Relaxed structures: amorphous Hf84Y9Ta7 oxide

A learned potential made each cell by melting and quenching, and DFT then relaxed it at 0 K.

A cell of the glass, with its volume free (Hf28O68Ta3Y3), relaxed in r2SCAN+rVV10:
102
Lattice="10.8425 0 0 0 10.8425 0 0 0 10.8425" pbc="T T T"
O 0.84 2.895 0.191
O 6.6 8.04 0.18
O 9.544 0.747 0.292
Hf 5.219 6.644 0.298
O 3.917 8.293 0.345
O 0.444 6.863 0.389
Hf 7.663 1.526 0.472
O 9.866 4.7 0.496
O 1.119 10.091 0.469
Hf 1.059 4.833 0.752
Hf 5.239 10.046 0.773
Hf 2.113 1.417 0.933
O 9.192 8.818 0.97
O 7.727 5.833 1.227
Hf 1.892 8.086 1.182
O 3.764 0.367 1.339
O 5.069 3.809 1.795
Hf 10.248 10.342 1.807
O 8.007 2.916 1.908
O 2.233 6.087 1.973
O 2.517 3.198 2.129
O 6.455 0.823 2.165
O 4.953 6.539 2.278
Hf 8.918 4.679 2.393
Y 7.854 7.729 2.364
O 0.75 1.066 2.528
O 6.037 9.144 2.526
O 0.577 8.924 2.633
O 0.028 4.172 2.739
O 3.033 8.789 2.777
Hf 3.638 4.969 2.959
O 8.809 10.011 3.2
Y 6.223 2.818 3.377
O 9.355 6.48 3.398
Hf 1.121 2.853 3.623
O 7.463 4.59 3.827
Hf 4.653 8.116 3.78
Hf 7.125 10.693 3.818
Hf 1.612 9.387 4.347
O 2.36 4.251 4.421
O 3.637 6.478 4.406
O 7.612 1.646 4.603
O 6.432 7.122 4.555
O 5.058 4.341 4.699
O 1.013 7.528 4.923
O 2.331 0.458 4.993
O 4.911 1.576 5.001
O 5.749 9.702 4.965
O 3.38 8.984 5.244
O 0.111 2.374 5.322
Hf 9.978 6.758 5.287
Ta 6.738 5.314 5.493
O 8.647 8.234 5.605
Hf 2.25 6.038 5.73
O 0.15 10.146 5.714
O 0.395 5.233 5.921
O 8.662 5.224 5.964
Hf 4.133 10.755 5.999
O 7.907 10.527 6.26
Hf 4.51 3.09 6.427
Hf 6.709 8.425 6.447
O 6.503 3.581 6.54
Hf 1.078 1.08 6.574
Hf 7.319 1.575 6.593
Hf 10.117 3.833 6.818
O 3.177 4.549 6.815
O 6.403 6.491 6.964
O 3.111 1.554 7.124
Hf 9.597 9.432 7.071
O 10.462 7.551 7.273
O 4.978 9.18 7.284
O 8.906 2.306 7.407
O 5.49 1.179 7.487
O 2.677 6.949 7.508
O 0.724 2.773 7.747
O 2.312 9.97 7.786
O 10.687 0.264 8.101
O 7.813 8.875 8.099
O 4.478 3.499 8.625
O 9.8 4.803 8.603
Hf 3.254 5.31 8.697
Hf 3.714 8.523 8.693
Hf 4 1.316 9.04
O 4.608 6.796 9.13
Hf 10.789 6.793 9.168
O 10.192 9.046 9.256
Ta 1.071 10.034 9.309
Y 10.333 2.277 9.504
O 1.409 5.297 9.483
O 1.929 0.897 9.663
O 8.829 6.886 9.7
O 1.815 8.254 9.662
O 4.404 10.277 9.653
O 8.251 2.92 9.99
Hf 8.302 4.988 10.145
Hf 8.187 8.857 10.08
O 6.231 4.958 10.212
O 5.791 1.875 10.383
O 3.391 2.52 10.58
O 7.06 10.488 10.666
Ta 4.98 3.572 10.756
O 3.68 5.102 10.799

A cell of the glass, with its volume free (Hf28O67Ta2Y4), relaxed in r2SCAN+rVV10:
101
Lattice="10.8094 0 0 0 10.8094 0 0 0 10.8094" pbc="T T T"
O 5.76 5.058 0.049
O 7.415 7.12 0.004
O 8.405 4.495 0.44
O 2.205 1.878 0.534
O 4.506 7.623 0.455
Hf 0.496 0.726 0.605
O 4.414 10.564 0.802
Hf 6.65 3.408 0.874
O 0.379 5.167 0.86
Hf 8.521 8.789 1.007
Hf 3.165 8.977 1.229
O 1.917 7.215 1.315
Hf 5.935 6.585 1.46
O 9.859 10.376 1.506
Hf 3.921 1.564 1.577
Hf 9.949 3.747 1.626
O 10.113 7.568 1.555
Hf 2.247 5.05 1.787
O 8.265 2.431 2.085
O 0.017 1.688 2.443
O 5.559 2.46 2.366
O 7.582 7.672 2.405
O 4.06 5.763 2.493
O 1.592 9.539 2.545
O 7.609 10.328 2.542
O 6.592 4.857 2.6
O 3.194 3.366 2.68
Ta 8.963 0.847 2.774
O 0.788 3.95 3.035
Hf 0.571 7.861 3.004
O 2.924 0.808 3.161
O 9.202 4.804 3.23
O 3.934 8.826 3.159
O 5.785 7.021 3.576
Hf 4.966 4.021 3.664
O 1.641 6.28 3.712
Hf 7.815 6.263 3.898
Hf 1.774 2.308 4.01
Y 6.324 9.253 4.044
O 9.837 6.937 4.223
Hf 3.883 7.043 4.296
Hf 2.288 10.076 4.49
O 9.142 1.055 4.579
Hf 10.768 5.125 4.565
O 0.332 9.025 4.716
O 1.26 0.805 5.141
O 3.902 5.136 5.104
O 3.534 2.603 5.205
O 6.051 3.239 5.168
O 7.852 7.999 5.246
O 6.576 0.231 5.451
O 6.789 5.676 5.538
O 1.239 3.793 5.602
O 5.208 8.129 5.635
O 2.67 8.18 5.556
O 3.992 10.641 5.564
O 9.207 4.506 5.883
Hf 9.861 8.102 6.01
Hf 5.15 1.553 6.194
Hf 8.351 0.825 6.429
O 0.357 6.349 6.416
Ta 2.978 4.032 6.587
Hf 7.36 4.093 6.692
O 9.106 9.83 6.762
Hf 6.561 7.213 6.968
O 6.935 2.195 7.145
Hf 4.595 9.427 7.158
Hf 1.928 7.436 7.343
O 9.767 2.041 7.363
O 3.066 5.743 7.386
Y 10.573 4.287 7.645
O 0.312 8.689 7.636
O 4.22 3.099 7.706
O 8.476 7.307 7.822
O 6.596 9.124 7.818
O 4.925 0.466 7.941
O 4.771 7.517 8.05
O 2.799 9.265 7.993
O 6.593 5.448 8.112
O 1.79 3.698 8.168
O 7.94 0.42 8.488
O 8.537 3.891 8.55
Hf 8.476 9.258 8.696
O 2.102 1.119 8.78
Hf 1.228 10.206 8.786
Hf 9.028 1.932 9.266
O 10.141 5.775 9.311
O 1.955 7.1 9.386
Y 4.101 6.137 9.548
O 10.317 0.226 9.604
Hf 2.974 2.729 9.552
Hf 8.133 5.702 9.567
Y 5.986 0.436 9.833
O 9.745 8.402 10.091
O 7.362 2.032 10.426
O 7.449 9.744 10.451
O 4.76 2.314 10.589
Hf 0.341 6.957 10.597
O 2.911 4.517 10.718
O 1.677 9.868 10.727
O 10.331 2.459 10.779

A cell of the glass, with its volume free (Hf29O66Ta2Y2), relaxed in r2SCAN+rVV10:
99
Lattice="10.6381 0 0 0 10.6381 0 0 0 10.6381" pbc="T T T"
O 7.574 9.482 0.002
O 3.326 1.413 0.223
O 5.385 6.352 0.177
O 9.993 8.074 0.187
O 2.25 3.81 0.546
Hf 5.366 1.888 0.555
Ta 1.427 2.099 0.594
O 5.511 3.862 0.607
O 10.528 5.239 0.572
O 1.11 0.101 0.705
Hf 3.125 10.104 0.94
O 10.128 2.531 0.961
Hf 5.927 8.51 1.118
O 7.69 7.225 1.249
O 3.849 8.264 1.317
O 5.169 10.51 1.315
O 9.404 0.05 1.372
O 8.029 4.759 1.523
Ta 8.866 8.899 1.544
O 7.135 1.581 1.559
Hf 2.573 5.328 1.823
Hf 6.136 5.462 1.994
Hf 9.824 4.311 2.294
O 1.553 1.806 2.501
O 7.277 9.411 2.589
O 4.239 4.715 2.724
O 2.052 7.046 2.732
O 5.467 7.236 2.741
Hf 0.332 0.2 2.936
O 2.509 9.96 2.883
O 1.197 4.513 2.991
O 10.28 8.799 2.968
O 4.623 1.77 3.062
Hf 6.385 0.559 3.215
O 9.674 5.969 3.405
Hf 3.712 8.122 3.48
O 9.13 0.442 3.914
O 9.926 3.019 3.879
O 4.858 9.82 3.909
O 6.859 2.419 4.078
O 6.369 5.054 4.131
Hf 0.495 7.067 4.085
Hf 5 3.481 4.316
Hf 3.171 0.837 4.381
O 2.772 2.927 4.641
O 1.2 0.324 4.773
Hf 0.903 3.671 5.005
Hf 8.61 2.096 5.135
O 2.264 7.896 5.058
O 7.258 8.142 5.087
O 6.902 0.101 5.269
O 4.645 7.329 5.255
Hf 8.673 9.583 5.338
O 1.222 5.616 5.463
O 10.255 8.218 5.608
O 4.139 4.765 5.837
Hf 6.554 6.311 5.8
O 4.659 2.135 5.92
Hf 5.475 9.257 5.931
O 3.599 10.307 5.974
O 8.553 5.913 6.331
O 9.434 0.687 6.418
O 9.92 3.351 6.406
Hf 3.06 6.437 6.458
O 7.505 2.797 6.649
Y 1.637 9.469 6.564
O 1.53 2.427 6.709
Hf 3.291 3.301 7.01
O 6.079 7.746 7.272
O 8.508 9.1 7.315
O 6.462 4.964 7.394
Hf 9.519 7.316 7.446
Y 6.028 1.67 7.58
O 5.894 10.234 7.649
Hf 8.419 4.284 7.689
O 3.05 8.031 7.656
O 2.158 4.903 7.768
Hf 10.509 1.686 7.851
O 1.178 0.155 8.214
O 0.497 8.161 8.196
O 4.282 6.011 8.353
O 4.558 3.116 8.596
O 10.047 5.533 8.644
Hf 6.98 8.913 8.719
O 9.041 2.694 8.929
O 8.165 7.262 8.989
Hf 5.578 4.847 9.303
O 9.617 0.302 9.38
O 1.011 2.757 9.368
Hf 1.162 4.817 9.52
O 7.608 4.747 9.583
Hf 3.671 7.502 9.574
O 6.635 1.558 9.709
Hf 0.442 9.521 9.659
O 5.246 8.736 9.809
O 2.4 9.079 10.01
Hf 8.796 6.069 10.529
O 2.382 6.177 10.495
Hf 8.551 1.475 10.606

A cell of the glass, with its volume free (Hf28O68Ta3Y3), relaxed in r2SCAN+rVV10:
102
Lattice="11.0371 0 0 0 11.0371 0 0 0 11.0371" pbc="T T T"
O 2.704 3.736 0.058
O 4.629 10.919 0.136
Hf 6.5 6.596 0.178
Hf 0.911 6.881 0.239
O 8.567 6.085 0.353
Hf 9.846 9.275 0.489
Hf 6.788 10.146 0.58
O 0.095 10.81 0.577
O 5.044 2.322 0.723
O 6.055 8.363 0.74
O 5.097 5.206 0.769
O 0.498 5.081 1.017
O 1.075 1.932 1.244
O 10.336 7.639 1.588
O 2.146 7.862 1.598
Ta 4.483 0.881 1.754
Hf 1.889 3.71 1.845
O 8.444 10.033 1.784
O 9.291 4.189 1.99
O 6.134 0.235 2.308
O 6.845 6.335 2.321
O 2.938 10.648 2.3
Hf 9.032 6.226 2.416
Hf 0.225 0.716 2.578
O 6.775 3.458 2.59
O 3.404 2.283 2.668
Hf 5.306 4.679 2.757
O 2.988 5.099 2.91
O 9.49 1.411 2.979
Ta 2.225 9.069 3.026
O 0.447 9.768 3.179
Hf 8.435 3.093 3.571
O 0.701 3.856 3.579
O 8.616 7.963 3.699
O 10.543 6.208 3.912
O 6.106 9.078 3.927
Y 7.852 10.708 3.877
O 1.343 1.429 4.041
O 8.062 5.353 4.295
Hf 1.527 5.571 4.339
Hf 6.786 7.223 4.302
O 4.898 3.432 4.444
O 5.24 5.926 4.403
O 1.346 7.721 4.404
O 7.408 1.691 4.629
O 3.371 9.117 4.596
Hf 3.389 1.974 4.714
Hf 10.364 8.418 4.691
O 4.729 0.525 5.042
O 9.499 10.156 5.208
O 9.629 3.42 5.281
Hf 0.579 2.796 5.446
O 2.485 3.766 5.404
Hf 5.184 9.593 5.612
Hf 9.538 5.437 5.671
O 2.926 6.285 5.777
Hf 4.308 4.778 5.903
O 0.478 5.071 6.11
O 6.384 7.876 6.196
O 10.555 1.344 6.327
O 2.197 1.383 6.318
Hf 6.205 1.631 6.25
O 9.705 7.372 6.254
Hf 2.24 8.156 6.315
O 0.657 9.479 6.274
O 6.823 10.639 6.277
O 4.454 2.725 6.691
O 7.329 3.044 7.149
O 4.018 8.648 7.129
Ta 10.353 10.671 7.104
O 5.581 5.516 7.255
O 8.856 5.136 7.527
O 1.11 7.223 7.649
O 0.819 3.242 7.747
Hf 2.738 2.503 7.795
O 9.078 9.384 7.828
O 8.842 0.811 7.994
Y 9.546 2.783 7.992
O 5.708 0.835 8.088
O 3.104 4.546 8.103
Hf 5.552 7.525 8.093
Hf 1.213 5.363 8.218
Hf 6.984 4.54 8.399
Hf 7.418 10.539 8.499
Y 9.41 7.297 8.554
O 0.352 0.107 8.696
O 6.058 9.17 8.935
O 7.283 6.595 9.103
O 5.341 3.549 9.355
O 2.885 1.47 9.509
O 10.686 5.477 9.536
O 8.246 3.754 9.776
O 4.88 6.658 9.78
Hf 5.155 1.516 9.902
O 2.207 6.137 9.947
O 10.599 2.602 10.128
Hf 3.909 4.905 10.112
O 10.853 8.138 10.142
O 6.962 0.63 10.249
Hf 0.893 1.169 10.305
O 8.302 9.446 10.294
Hf 9.719 4.313 11.002

A cell of the glass, with its volume free (Hf28O67Ta2Y4), relaxed in r2SCAN+rVV10:
101
Lattice="10.9091 0 0 0 10.9091 0 0 0 10.9091" pbc="T T T"
Hf 5.785 2.804 0.11
O 7.8 7.635 0.062
Hf 4.114 10.317 0.173
Hf 9.565 0.487 0.419
O 0.372 1.64 0.382
O 2.128 4.303 0.481
O 10.742 6.945 0.468
O 4.083 6.133 0.838
O 5.612 8.938 0.756
O 5.474 0.943 0.98
O 3.06 8.709 1.084
O 7.813 10.512 1.085
O 7.425 2.7 1.468
O 3.008 0.265 1.615
O 4.471 3.431 1.558
Hf 7.625 8.617 1.73
O 0.698 9.006 1.886
Hf 4.599 7.665 2.062
Hf 3.131 4.885 2.199
O 9.586 0.719 2.432
Hf 10.681 7.172 2.444
Hf 7.129 0.857 2.536
O 1.467 6.022 2.688
O 6.478 7.253 2.704
Hf 8.555 3.729 2.795
O 9.688 5.445 2.755
O 9.23 8.487 2.929
Hf 2.246 9.742 2.903
Y 3.743 1.854 2.983
O 10.525 3.152 3.248
O 4.089 6.269 3.547
O 4.103 9.057 3.466
O 2.359 3.651 3.595
O 1.686 0.595 3.742
O 5.47 0.758 3.704
O 7.311 9.98 3.665
O 7.131 4.613 3.756
Hf 10.754 1.287 3.963
O 8.093 2.095 3.995
Hf 0.49 4.804 4.049
O 4.82 3.237 4.467
O 1.898 8.485 4.615
Hf 6.452 6.317 4.658
O 10.776 6.842 4.757
Hf 8.771 9.188 4.939
O 8.179 7.229 5.022
O 5.781 8.178 5.173
Hf 5.805 10.329 5.229
Hf 3.811 7.829 5.285
O 10.169 10.732 5.284
Y 6.792 2.984 5.58
Hf 3.704 4.297 5.622
O 1.822 5.113 5.599
O 10.092 4.477 5.68
O 0.396 2.199 5.813
O 4.737 5.996 5.973
O 4.089 9.718 6.119
O 7.33 5.207 6.279
Hf 0.86 7.876 6.313
O 7.52 9.953 6.297
O 5.878 1.072 6.428
Hf 9.207 6.142 6.437
O 9.75 8.317 6.664
O 2.674 3.226 7.043
Hf 0.765 4.002 7.034
Hf 0.15 0.639 7.087
O 5.121 3.615 7.119
O 2.76 7.747 7.087
O 1.178 9.849 7.154
O 0.315 6.14 7.33
O 8.046 2.699 7.506
O 3.259 0.738 7.63
Hf 3.137 9.674 7.934
O 9.485 10.858 7.958
Y 7.274 0.672 8.083
Ta 4.049 2.315 8.242
Y 6.329 5.192 8.246
O 7.637 7.399 8.254
O 9.269 5.214 8.383
O 0.125 2.456 8.46
Hf 9.132 8.946 8.589
O 1.578 4.641 8.937
O 10.82 7.974 9.016
Hf 8.89 3.339 9.203
O 4.985 6.645 9.199
O 4.763 9.525 9.193
O 5.506 1.585 9.303
O 7.459 9.809 9.325
Hf 0.063 5.999 9.515
O 4.522 3.952 9.597
O 2.723 2.161 9.691
Hf 6.347 8.195 9.659
Hf 3.38 5.625 9.945
O 1.967 7.007 9.942
O 2.327 10.013 9.861
O 8.52 1.557 10.038
O 7.156 4.017 9.97
Ta 1.14 3.006 10.307
O 10.393 4.156 10.459
O 10.202 9.783 10.455
Hf 1.046 8.677 10.745

A cell of the glass, with its volume free (Hf29O66Ta2Y2), relaxed in r2SCAN+rVV10:
99
Lattice="10.7117 0 0 0 10.7117 0 0 0 10.7117" pbc="T T T"
Hf 9.73 3.647 0.017
O 6.446 2.539 0.074
O 4.284 9.912 0.114
O 7.749 7.656 0.277
O 0.717 7.054 0.413
Hf 10.474 8.974 0.384
O 1.401 10.177 0.444
O 7.883 4.844 0.494
Hf 5.231 1.003 0.77
O 2.987 1.526 0.839
O 0.663 2.609 0.834
O 3.197 4.741 1.117
O 10.063 5.046 1.699
Hf 4.162 6.321 1.697
Hf 6.805 3.633 1.829
O 10.137 10.585 1.805
Hf 1.232 1.015 1.911
O 5.855 8.045 1.88
O 8.604 2.582 1.975
O 5.043 2.577 2.14
Y 7.89 6.636 2.19
O 9.905 7.894 2.165
O 5.826 5.359 2.302
Ta 0.559 6.418 2.321
O 2.353 7.195 2.44
O 5.918 0.373 2.701
Hf 8.943 0.822 3.126
O 0.012 2.035 3.288
O 7.952 4.667 3.327
Hf 9.833 3.818 3.412
O 1.138 4.797 3.412
O 4.135 9.458 3.373
O 2.581 1.088 3.503
O 8.104 9.735 3.527
Hf 6.162 9.149 3.568
O 1.376 9.255 3.82
Hf 4.638 1.609 3.917
O 4.306 6.691 3.87
Ta 3 8.192 4.104
O 10.518 6.64 4.172
O 7.099 7.193 4.227
O 5.509 3.391 4.489
Y 9.86 8.719 4.538
O 8.372 2.093 4.696
Hf 5.979 5.509 4.659
O 10.216 0.197 4.764
Hf 1.756 0.173 5.202
O 5.919 0.871 5.372
O 10.252 4.01 5.415
Hf 1.177 5.421 5.418
O 5.719 8.999 5.521
O 2.256 7.142 5.644
O 3.191 9.458 5.684
O 7.363 4.57 5.836
O 3.531 1.233 5.861
Hf 6.766 2.634 6.091
Hf 9.856 1.706 6.156
O 2.411 4.194 6.256
O 1.112 1.71 6.414
O 8.694 8.545 6.436
O 5.428 6.244 6.512
O 0.689 9.367 6.47
Hf 4.895 10.362 6.795
Hf 6.755 7.938 6.926
O 4.927 3.096 7.044
Hf 9.062 4.854 6.962
O 0.113 6.006 7.089
O 8.67 2.916 7.208
Hf 2.906 2.64 7.265
Hf 2.394 8.4 7.383
O 9.247 0.341 7.496
O 7.954 6.377 7.499
O 4.383 8.234 7.707
Hf 9.942 9.147 7.896
O 6.544 9.856 7.888
O 6.698 1.762 8.006
O 3.092 10.354 7.961
O 2.503 6.547 8.384
Hf 4.557 6.267 8.497
O 6.334 7.513 8.926
O 1.026 8.628 8.941
O 1.982 1.978 9.027
Hf 5.528 3.107 9.011
O 3.647 4.078 9.02
O 9.375 4.855 9.046
O 6.149 5.01 9.113
Hf 0.602 6.333 9.14
Hf 7.943 0.638 9.164
O 9.596 7.475 9.206
O 4.464 1.451 9.54
Hf 7.845 6.215 9.558
O 9.361 9.936 9.745
Hf 2.766 0.213 9.823
O 9.046 2.067 9.894
O 0.869 4.532 9.999
O 4.489 6.994 10.531
Hf 2.403 3.379 10.586
Hf 5.905 8.63 10.618
O 6.796 10.528 10.697
